Relaxed crystal structures

MgSe (P63/mmc), relaxed in r2SCAN+rVV10:
{"group": "P6_3/mmc", "cell": {"a": 4.489, "c": 5.579}, "sites": [["Mg", "2c", "1/3", "2/3", 0.25], ["Se", "2d", "1/3", "2/3", 0.75]]}

MgSe (P63/mmc), relaxed in r2SCAN+rVV10:
{"group": "P6_3/mmc", "cell": {"a": 3.834, "c": 6.396}, "sites": [["Mg", "2a", 0, 0, 0], ["Se", "2c", "1/3", "2/3", 0.25]]}

MgSe (P2/m), relaxed in r2SCAN+rVV10:
{"group": "P2/m", "cell": {"a": 6.893, "b": 3.96, "c": 6.674, "beta": 95.63}, "sites": [["Mg", "1a", 0, 0, 0], ["Mg", "1e", 0.5, 0.5, 0], ["Mg", "2m", 0.2924, 0, 0.5935], ["Se", "2m", 0.3543, 0, 0.2258], ["Se", "2n", 0.8551, 0.5, 0.2324]]}

MgSe (Pa-3), relaxed in r2SCAN+rVV10:
{"group": "Pa-3", "cell": {"a": 7.272}, "sites": [["Mg", "8c", 0.3424, 0.3424, 0.3424], ["Se", "8c", 0.1424, 0.1424, 0.1424]]}

MgSe (P63/mmc), relaxed in r2SCAN+rVV10:
{"group": "P6_3/mmc", "cell": {"a": 3.846, "c": 12.687}, "sites": [["Mg", "4f", "1/3", "2/3", 0.1238], ["Se", "2a", 0, 0, 0], ["Se", "2d", "1/3", "2/3", 0.75]]}

MgSe (P4/nmm), relaxed in r2SCAN+rVV10:
{"group": "P4/nmm", "origin": 1, "cell": {"a": 4.62, "c": 4.455}, "sites": [["Mg", "2a", 0, 0, 0], ["Se", "2c", 0, 0.5, 0.2716]]}
